Relaxed structures from a DFT study of Mg on Ga's site at the threading screw (c-type) dislocation in GaN (P63mc)

They can include metastable forms and reference structures, such as a clean host or a free molecule. Learned potentials proposed many of the starting structures, and made any amorphous part.

The defect in the dipole's cell (Ga335MgN336, charge +1, net moment 0.5 μB), relaxed in r2SCAN:
672
Lattice="17.5781 -19.2567 2.5678 20.6375 19.2567 -2.5087 0 0 10.3674" pbc="T T T"
N 15.378 13.302 -1.39
N 16.967 10.536 -1.339
N 23.313 10.563 -1.303
N 24.894 13.332 -1.289
N 20.139 10.553 -1.243
N 18.542 13.317 -1.187
N 21.719 13.326 -1.159
N 23.288 16.095 -0.986
Ga 13.753 8.699 -0.917
Ga 26.524 8.73 -0.885
N 20.109 16.087 -0.944
Ga 15.348 11.452 -0.8
Ga 15.35 5.952 -0.66
Ga 24.929 5.985 -0.676
Ga 16.945 8.704 -0.685
Ga 23.333 8.727 -0.667
Ga 24.925 11.477 -0.731
Ga 20.139 8.718 -0.599
Ga 18.537 11.461 -0.618
Ga 21.731 11.47 -0.596
Ga 16.932 14.213 -0.571
Ga 18.547 5.964 -0.512
Ga 21.738 5.978 -0.514
Ga 20.124 14.215 -0.458
Ga 23.318 14.222 -0.506
Ga 16.96 3.215 -0.331
Ga 20.15 3.225 -0.283
Ga 23.331 3.243 -0.349
N 4.251 3.238 -0.241
Ga 18.511 16.963 -0.236
Ga 21.697 16.967 -0.22
Ga 12.204 0.476 0.011
Ga 15.389 0.47 -0.016
Ga 18.574 0.472 -0.002
Ga 21.749 0.484 0.005
Ga 24.898 0.518 -0.028
N 32.864 3.244 -0.003
N 7.495 3.226 0.075
N 9.271 0.378 0.245
Ga 2.63 2.288 0.24
Ga 23.386 -2.264 0.376
Ga 5.822 2.286 0.368
Ga 34.453 2.286 0.391
N 28.259 -3.166 0.485
Ga 13.828 -2.282 0.471
N 9.051 5.947 0.51
N 31.229 5.969 0.484
Ga 26.572 -2.247 0.618
Mg 31.263 2.171 0.659
N 29.525 3.243 0.687
N 10.619 8.702 0.697
N 29.656 8.737 0.738
Ga 24.98 -5.018 0.78
N 8.949 -3.144 0.777
N 10.732 3.211 0.824
Ga 32.875 5.002 0.843
N 7.428 -5.922 0.92
Ga 12.245 -5.028 0.9
Ga 10.64 -2.262 0.925
Ga 9.044 2.387 0.886
Ga 7.391 5.034 0.882
N 28.058 5.985 0.941
N 12.221 5.943 0.974
N 13.793 8.696 1.039
Ga 10.65 -7.771 1.14
Ga 26.567 -7.785 1.08
N 26.482 8.74 1.07
Ga 28.152 -5.005 1.187
N 31.376 -3.165 1.152
Ga 8.984 7.78 1.153
N 15.391 11.44 1.153
N 24.897 11.501 1.224
N 5.812 -3.161 1.321
N 26.49 3.169 1.345
Ga 29.707 5.023 1.332
N 15.374 5.921 1.297
N 24.905 5.956 1.278
N 16.966 8.687 1.269
N 23.315 8.722 1.287
N 18.553 11.465 1.335
Ga 29.739 -7.793 1.446
Ga 9.062 -4.989 1.361
N 13.8 3.139 1.436
Ga 10.582 5.031 1.398
N 18.555 5.933 1.443
N 21.733 5.947 1.44
N 20.14 8.707 1.355
N 21.725 11.482 1.357
N 16.975 14.225 1.383
N 23.306 14.255 1.448
Ga 7.477 -7.771 1.499
N 34.509 -3.161 1.523
Ga 12.164 7.788 1.538
N 20.136 14.239 1.496
Ga 29.747 -2.209 1.557
N 16.974 3.166 1.626
N 23.335 3.181 1.607
Ga 28.113 7.814 1.551
Ga 13.758 10.535 1.646
Ga 31.328 -5.039 1.687
N 7.167 -0.37 1.683
N 28.292 0.367 1.675
N 20.156 3.178 1.673
Ga 26.521 10.57 1.717
N 18.544 16.997 1.717
N 21.71 17.004 1.734
Ga 5.873 -5.032 1.787
N 4.162 -0.39 1.816
Ga 28.163 2.34 1.837
Ga 26.536 5.061 1.816
Ga 15.35 7.783 1.838
Ga 24.933 7.812 1.848
Ga 15.37 13.254 1.841
Ga 7.393 -2.26 1.897
N 1.016 -0.407 1.86
N 36.053 -0.406 1.927
N 32.841 -0.343 1.88
N 15.411 0.397 1.941
N 24.984 0.41 1.933
Ga 13.756 5.032 1.868
Ga 16.953 10.526 1.891
Ga 23.333 10.56 1.927
Ga 24.925 13.319 1.939
N 29.557 -0.269 2.046
N 12.245 0.3 1.967
N 18.59 0.419 1.953
N 21.779 0.424 1.962
Ga 18.548 7.791 1.995
Ga 21.741 7.805 1.999
Ga 20.141 10.547 1.987
Ga 18.543 13.287 2.041
Ga 12.228 2.234 2.053
Ga 16.954 5.043 2.094
Ga 23.342 5.06 2.08
Ga 21.731 13.303 2.07
Ga 4.241 -2.281 2.195
Ga 32.899 -2.275 2.158
N 2.618 2.351 2.196
Ga 20.149 5.052 2.158
Ga 23.315 16.057 2.241
N 15.414 -16.031 2.313
N 18.615 -16.023 2.257
N 17.016 -2.334 2.27
N 20.21 -2.325 2.254
N 23.414 -2.324 2.334
Ga 8.795 0.348 2.324
Ga 15.385 2.291 2.312
Ga 24.944 2.317 2.274
N 5.806 2.376 2.318
Ga 20.123 16.043 2.284
N 13.835 -2.356 2.423
Ga 18.568 2.301 2.391
Ga 21.755 2.31 2.388
N 34.429 2.353 2.361
N 17.003 -13.287 2.505
N 20.213 -13.285 2.514
N 18.614 -5.069 2.479
N 21.813 -5.063 2.528
N 18.609 -10.547 2.606
N 17.012 -7.809 2.626
N 20.214 -7.806 2.614
N 15.418 -5.076 2.577
N 26.647 -2.341 2.593
Ga 2.592 0.462 2.597
Ga 5.708 0.472 2.599
N 13.796 -13.275 2.659
N 23.426 -13.292 2.697
N 15.405 -10.545 2.684
N 21.816 -10.547 2.685
N 25.01 -5.051 2.735
Ga 13.85 -0.458 2.743
Ga 17.008 -0.452 2.692
Ga 20.185 -0.445 2.694
Ga 23.371 -0.434 2.717
Ga 26.568 -0.43 2.735
Ga 34.471 0.458 2.691
Ga 37.645 0.456 2.673
Ga 17.017 -16.973 2.81
N 13.811 -7.81 2.791
N 23.414 -7.801 2.753
Ga 31.363 0.594 2.761
N 31.173 2.459 2.767
N 7.425 5.052 2.836
N 32.845 5.092 2.811
N 25.016 -10.553 2.918
N 12.199 -10.532 2.91
N 12.229 -5.083 2.853
N 10.68 -2.399 2.888
N 8.967 2.255 2.854
N 26.601 -7.802 3.036
Ga 18.617 -3.2 2.971
Ga 21.801 -3.191 3.007
Ga 4.197 3.212 2.986
Ga 15.414 -14.225 3.127
Ga 18.604 -14.22 3.064
N 10.608 -7.765 3.096
N 28.2 -5.068 3.144
Ga 15.446 -3.209 3.058
Ga 10.745 -0.52 3.083
N 9.031 7.764 3.111
Ga 21.79 -14.219 3.154
Ga 17.014 -11.47 3.237
Ga 20.2 -11.465 3.241
Ga 17.028 -5.96 3.198
Ga 20.208 -5.952 3.177
Ga 24.996 -3.17 3.182
Ga 32.847 3.22 3.244
Ga 15.43 -8.717 3.339
Ga 18.613 -8.712 3.254
Ga 21.796 -8.707 3.321
Ga 23.389 -5.944 3.307
N 9.01 -4.984 3.322
Ga 7.372 3.176 3.287
N 29.624 5.045 3.296
Ga 13.828 -11.466 3.388
Ga 23.382 -11.468 3.405
N 29.785 -7.801 3.403
Ga 13.853 -5.972 3.377
Ga 12.304 -3.238 3.351
N 10.627 4.972 3.36
Ga 24.972 -8.713 3.537
N 7.433 -7.749 3.456
N 29.922 -2.486 3.492
N 12.205 7.753 3.496
N 28.065 7.804 3.508
Ga 12.238 -8.704 3.569
Ga 26.554 -5.957 3.603
N 31.414 -5.088 3.636
N 13.791 10.528 3.602
Ga 10.651 -11.469 3.683
Ga 10.654 -5.934 3.723
N 5.843 -4.976 3.745
Ga 28.184 -3.244 3.706
Ga 8.977 5.927 3.734
Ga 31.286 5.953 3.703
N 26.486 10.57 3.673
N 27.973 2.249 3.796
N 13.798 4.989 3.825
N 26.466 5.04 3.772
N 15.379 7.764 3.793
N 24.898 7.803 3.803
N 16.966 10.535 3.844
N 15.376 13.301 3.793
Ga 9.063 -8.693 3.902
Ga 28.149 -8.716 3.869
N 7.428 -2.167 3.856
Ga 29.673 3.21 3.892
N 18.555 7.78 3.948
Ga 10.572 8.698 3.925
N 20.139 10.552 3.94
N 23.313 10.564 3.881
N 24.894 13.332 3.894
Ga 29.749 -5.974 4.034
Ga 9.074 -3.166 3.981
N 12.243 2.184 4
Ga 10.575 3.15 4.018
N 16.969 5.013 4.048
N 23.309 5.039 4.033
N 21.727 7.795 3.952
Ga 29.702 8.723 3.965
N 18.545 13.313 3.995
N 21.72 13.325 4.025
Ga 7.475 -5.93 4.147
N 32.983 -2.268 4.104
Ga 29.729 -0.713 4.134
N 20.143 5.027 4.111
N 4.252 -2.231 4.151
N 24.878 2.281 4.225
Ga 12.159 5.936 4.202
Ga 28.112 5.977 4.164
N 20.111 16.085 4.24
N 23.289 16.095 4.198
N 15.385 2.249 4.266
N 18.561 2.266 4.345
N 21.731 2.275 4.342
Ga 13.752 8.699 4.267
Ga 26.522 8.732 4.298
Ga 31.393 -3.309 4.402
Ga 15.347 11.451 4.384
Ga 5.889 -3.178 4.546
N 5.85 0.532 4.534
Ga 15.35 5.952 4.524
Ga 24.926 5.987 4.506
Ga 16.945 8.703 4.499
Ga 23.331 8.728 4.516
Ga 24.924 11.478 4.453
N 16.977 -0.488 4.647
N 20.16 -0.482 4.648
N 2.642 0.501 4.55
N 34.485 0.485 4.648
N 37.667 0.492 4.627
Ga 26.512 3.255 4.561
Ga 20.138 8.717 4.585
Ga 18.537 11.459 4.565
Ga 21.731 11.47 4.587
Ga 16.934 14.206 4.613
Ga 34.524 -3.232 4.746
N 13.772 -0.503 4.7
N 23.317 -0.479 4.67
N 26.409 -0.475 4.695
N 31.285 0.377 4.706
Ga 13.753 3.206 4.659
Ga 18.546 5.964 4.672
Ga 21.736 5.979 4.669
Ga 20.125 14.213 4.726
Ga 23.318 14.222 4.677
N 17.002 -16.915 4.767
Ga 23.327 3.245 4.834
N 18.6 -3.225 4.926
Ga 7.493 -0.415 4.922
Ga 28.001 0.538 4.895
N 4.25 3.239 4.943
Ga 16.959 3.215 4.852
Ga 20.147 3.226 4.901
Ga 18.512 16.957 4.947
N 18.604 -14.174 5.018
N 15.392 -3.228 5.014
N 21.805 -3.222 4.964
Ga 4.248 -0.451 5.05
Ga 21.698 16.965 4.964
N 15.403 -14.177 5.083
N 21.802 -14.169 5.107
N 20.213 -5.963 5.132
N 25.015 -3.218 5.142
Ga 1.049 -0.46 5.088
Ga 32.9 -0.513 5.093
N 10.457 -0.384 5.068
N 17.006 -11.44 5.191
N 20.209 -11.439 5.194
N 18.61 -8.702 5.207
N 17.006 -5.964 5.152
Ga 36.079 -0.471 5.152
Ga 12.203 0.477 5.194
Ga 15.387 0.47 5.168
Ga 18.57 0.472 5.181
Ga 21.739 0.484 5.188
Ga 24.877 0.519 5.16
N 32.823 3.227 5.216
N 13.804 -11.435 5.343
N 15.405 -8.7 5.293
N 21.816 -8.705 5.276
N 13.796 -5.959 5.334
N 23.419 -5.964 5.263
N 12.168 -3.204 5.314
N 7.494 3.226 5.258
N 23.412 -11.453 5.359
N 9.271 0.379 5.428
Ga 2.628 2.289 5.424
Ga 15.406 -16.055 5.538
Ga 18.596 -16.049 5.485
N 12.198 -8.696 5.525
N 25.015 -8.721 5.494
Ga 17.009 -2.283 5.499
Ga 20.194 -2.278 5.482
N 10.605 -11.454 5.641
N 26.615 -5.963 5.562
Ga 23.378 -2.264 5.558
Ga 5.821 2.286 5.552
Ga 34.463 2.268 5.58
Ga 17.008 -13.301 5.734
Ga 20.191 -13.295 5.743
N 10.589 -5.931 5.683
Ga 18.611 -5.034 5.709
N 28.236 -3.184 5.665
Ga 13.827 -2.282 5.655
N 9.051 5.947 5.693
N 31.228 5.97 5.664
Ga 18.606 -10.544 5.836
N 28.197 -8.73 5.827
Ga 20.203 -7.788 5.844
Ga 15.427 -5.037 5.807
Ga 21.796 -5.03 5.757
Ga 26.554 -2.244 5.79
Ga 13.828 -13.296 5.88
Ga 23.374 -13.304 5.924
Ga 15.423 -10.544 5.913
Ga 21.791 -10.544 5.914
N 9.018 -8.693 5.858
Ga 17.018 -7.79 5.857
Ga 31.273 2.278 5.871
N 29.585 3.209 5.854
N 10.619 8.7 5.881
N 29.656 8.735 5.922
Ga 13.833 -7.791 6.022
Ga 23.388 -7.788 5.982
N 29.789 -5.957 5.991
Ga 24.975 -5.021 5.963
N 8.948 -3.143 5.961
N 10.732 3.211 6.008
Ga 32.876 5.033 6.044
Ga 24.976 -10.556 6.146
Ga 12.238 -10.542 6.137
N 7.428 -5.921 6.104
Ga 12.244 -5.028 6.084
Ga 10.639 -2.263 6.109
Ga 9.044 2.388 6.071
Ga 7.39 5.034 6.066
N 28.066 5.968 6.12
N 12.221 5.943 6.158
N 13.793 8.695 6.222
Ga 10.65 -7.77 6.323
Ga 26.564 -7.79 6.263
N 31.365 -3.164 6.336
Ga 8.983 7.779 6.337
N 26.486 8.735 6.254
N 15.39 11.438 6.337
Ga 28.142 -5.017 6.368
N 24.899 11.499 6.408
Ga 9.062 -4.989 6.545
N 5.813 -3.16 6.505
N 26.507 3.172 6.523
Ga 29.715 5.03 6.508
N 15.374 5.92 6.481
N 24.908 5.955 6.462
N 16.966 8.686 6.453
N 20.141 8.706 6.538
N 23.316 8.722 6.471
N 18.554 11.463 6.519
N 21.726 11.481 6.541
Ga 29.738 -7.795 6.629
N 13.8 3.139 6.62
Ga 10.582 5.031 6.582
N 18.555 5.933 6.627
N 21.734 5.947 6.624
N 16.976 14.219 6.566
N 23.307 14.255 6.632
Ga 7.477 -7.77 6.682
N 34.515 -3.174 6.702
Ga 29.702 -2.236 6.71
Ga 12.164 7.788 6.721
Ga 28.116 7.806 6.733
N 20.136 14.238 6.68
N 16.974 3.166 6.809
N 23.337 3.184 6.791
Ga 13.757 10.533 6.83
Ga 31.323 -5.041 6.868
N 7.168 -0.369 6.867
N 28.213 0.372 6.878
N 20.157 3.179 6.857
Ga 26.522 10.567 6.901
N 18.54 16.994 6.901
N 21.708 17.003 6.918
Ga 5.873 -5.032 6.971
N 1.02 -0.409 7.044
N 4.163 -0.39 7
Ga 28.156 2.32 7.018
Ga 26.537 5.059 6.999
Ga 15.35 7.783 7.022
Ga 24.934 7.811 7.032
Ga 15.37 13.251 7.024
Ga 7.393 -2.259 7.08
N 32.882 -0.388 7.057
N 36.062 -0.412 7.111
N 15.409 0.397 7.125
N 18.587 0.419 7.137
N 21.773 0.426 7.146
N 24.965 0.417 7.123
Ga 13.756 5.031 7.052
Ga 16.953 10.525 7.075
Ga 23.334 10.56 7.111
Ga 24.925 13.318 7.122
N 12.243 0.3 7.151
Ga 12.227 2.233 7.237
Ga 18.548 7.791 7.178
Ga 21.741 7.805 7.183
Ga 20.142 10.546 7.171
Ga 18.543 13.284 7.225
Ga 32.903 -2.303 7.342
N 29.452 -0.295 7.262
Ga 16.954 5.043 7.278
Ga 20.15 5.052 7.342
Ga 23.342 5.062 7.264
Ga 21.731 13.302 7.254
N 18.611 -16.022 7.441
Ga 4.242 -2.281 7.379
N 20.207 -2.325 7.438
N 2.621 2.351 7.38
Ga 23.315 16.057 7.425
N 15.399 -16.026 7.495
N 17.015 -2.334 7.454
N 23.409 -2.323 7.517
Ga 8.795 0.35 7.512
Ga 15.385 2.291 7.496
Ga 24.947 2.321 7.455
N 34.452 2.339 7.536
N 5.806 2.376 7.502
Ga 20.121 16.043 7.468
N 13.834 -2.357 7.607
Ga 18.568 2.301 7.574
Ga 21.756 2.311 7.571
N 17.002 -13.287 7.689
N 20.213 -13.285 7.698
N 18.613 -5.069 7.663
N 21.811 -5.063 7.712
N 13.793 -13.284 7.839
N 18.609 -10.547 7.789
N 17.011 -7.81 7.81
N 20.213 -7.806 7.797
N 15.417 -5.077 7.761
N 26.635 -2.337 7.771
Ga 2.594 0.462 7.781
Ga 5.709 0.473 7.783
N 23.426 -13.293 7.881
N 15.404 -10.548 7.867
N 21.816 -10.547 7.868
N 23.413 -7.802 7.937
N 25.007 -5.052 7.92
Ga 13.848 -0.459 7.927
Ga 17.007 -0.452 7.876
Ga 20.182 -0.444 7.878
Ga 23.364 -0.432 7.901
Ga 26.552 -0.424 7.9
Ga 34.48 0.445 7.883
Ga 31.373 0.523 7.862
Ga 37.649 0.454 7.857
N 31.248 2.401 7.864
Ga 17.013 -16.971 7.991
N 13.811 -7.811 7.975
N 12.229 -5.084 8.037
N 8.967 2.257 8.038
N 7.425 5.053 8.02
N 32.846 5.092 7.989
N 25.015 -10.555 8.102
N 12.199 -10.534 8.094
N 10.679 -2.4 8.072
Ga 18.604 -14.22 8.248
N 26.599 -7.806 8.219
Ga 15.445 -3.209 8.242
Ga 18.616 -3.201 8.154
Ga 21.799 -3.191 8.191
Ga 4.198 3.213 8.169
Ga 15.415 -14.224 8.314
Ga 21.789 -14.219 8.338
N 10.608 -7.767 8.28
N 28.191 -5.079 8.326
Ga 10.743 -0.522 8.27
N 9.031 7.765 8.295
Ga 17.014 -11.47 8.421
Ga 20.199 -11.465 8.425
Ga 18.612 -8.712 8.438
Ga 17.027 -5.96 8.382
Ga 20.207 -5.952 8.361
Ga 24.992 -3.169 8.364
Ga 32.895 3.215 8.442
Ga 15.43 -8.718 8.523
Ga 21.795 -8.708 8.505
Ga 23.387 -5.944 8.49
N 9.01 -4.985 8.506
Ga 12.304 -3.238 8.535
Ga 7.372 3.178 8.471
N 10.627 4.972 8.543
N 29.635 5.034 8.468
Ga 13.828 -11.467 8.572
Ga 23.381 -11.469 8.589
N 29.784 -7.805 8.586
N 7.433 -7.75 8.64
Ga 13.853 -5.973 8.561
Ga 24.97 -8.716 8.722
N 29.9 -2.527 8.653
N 12.205 7.753 8.679
N 28.069 7.798 8.689
Ga 12.238 -8.704 8.752
Ga 26.547 -5.963 8.789
N 31.411 -5.097 8.817
N 13.791 10.529 8.786
Ga 10.651 -11.465 8.869
Ga 10.654 -5.935 8.907
N 5.843 -4.977 8.929
Ga 28.159 -3.26 8.888
Ga 8.978 5.928 8.918
Ga 31.294 5.95 8.897
N 26.487 10.567 8.856
N 7.427 -2.168 9.04
N 27.983 2.24 8.975
N 13.798 4.989 9.009
N 26.474 5.034 8.956
N 15.379 7.765 8.977
N 24.9 7.8 8.986
Ga 9.063 -8.694 9.086
Ga 28.148 -8.718 9.053
Ga 29.645 3.236 9.134
N 18.556 7.779 9.131
N 21.728 7.794 9.136
Ga 10.572 8.699 9.108
Ga 29.745 -5.978 9.218
Ga 9.073 -3.167 9.165
N 12.243 2.184 9.184
Ga 10.575 3.151 9.201
N 16.97 5.012 9.232
N 23.312 5.036 9.217
Ga 29.704 8.722 9.15
Ga 7.475 -5.931 9.331
N 32.98 -2.294 9.286
N 4.251 -2.232 9.335
Ga 29.737 -0.766 9.263
N 20.145 5.026 9.295
N 15.386 2.249 9.45
N 24.887 2.28 9.407
Ga 12.159 5.937 9.385
Ga 28.115 5.977 9.357
N 18.564 2.265 9.528
N 21.736 2.274 9.525
Ga 31.387 -3.323 9.585
Ga 5.888 -3.179 9.73
N 2.639 0.5 9.734
N 5.849 0.532 9.717
N 16.98 -0.488 9.831
N 20.167 -0.481 9.833
N 31.236 0.282 9.779
N 34.459 0.474 9.837
N 37.66 0.489 9.811
Ga 13.754 3.206 9.842
Ga 26.512 3.258 9.759
N 17.008 -16.917 9.948
Ga 34.523 -3.239 9.932
N 13.773 -0.503 9.884
N 23.335 -0.479 9.856
N 26.46 -0.466 9.871
N 18.602 -3.224 10.11
N 21.81 -3.221 10.148
Ga 7.493 -0.416 10.104
Ga 28.007 0.593 10.089
N 18.605 -14.174 10.202
N 15.393 -3.228 10.198
Ga 4.247 -0.452 10.233
N 15.403 -14.179 10.269
N 21.803 -14.168 10.291
N 17.007 -5.963 10.336
N 20.214 -5.962 10.315
N 25.028 -3.211 10.326
Ga 1.045 -0.461 10.272
Ga 32.866 -0.531 10.265
Ga 36.066 -0.471 10.336
N 10.459 -0.387 10.253
N 17.006 -11.44 10.375
N 20.21 -11.438 10.378
N 18.611 -8.702 10.391
N 23.423 -5.961 10.447
N 23.413 -11.452 10.543
N 13.805 -11.436 10.526
N 15.405 -8.7 10.477
N 21.817 -8.704 10.459
N 13.796 -5.959 10.517
N 12.168 -3.204 10.498
Ga 15.419 -16.059 10.725
Ga 18.599 -16.049 10.669
N 12.198 -8.697 10.709
N 25.017 -8.718 10.678
N 26.622 -5.956 10.748
Ga 17.01 -2.283 10.683
Ga 20.198 -2.278 10.665
N 10.606 -11.458 10.825
Ga 17.009 -13.301 10.919
Ga 20.191 -13.295 10.927
N 10.589 -5.931 10.866
Ga 18.612 -5.034 10.892
Ga 21.798 -5.029 10.941
Ga 18.606 -10.544 11.02
N 9.019 -8.695 11.042
N 28.198 -8.728 11.011
Ga 17.019 -7.79 11.041
Ga 20.204 -7.787 11.027
Ga 15.427 -5.037 10.991
Ga 13.83 -13.296 11.073
Ga 23.375 -13.303 11.108
Ga 15.423 -10.544 11.098
Ga 21.792 -10.543 11.098
Ga 13.833 -7.791 11.206
Ga 23.39 -7.786 11.166
N 29.792 -5.955 11.175
Ga 24.977 -10.554 11.33
Ga 12.238 -10.543 11.322
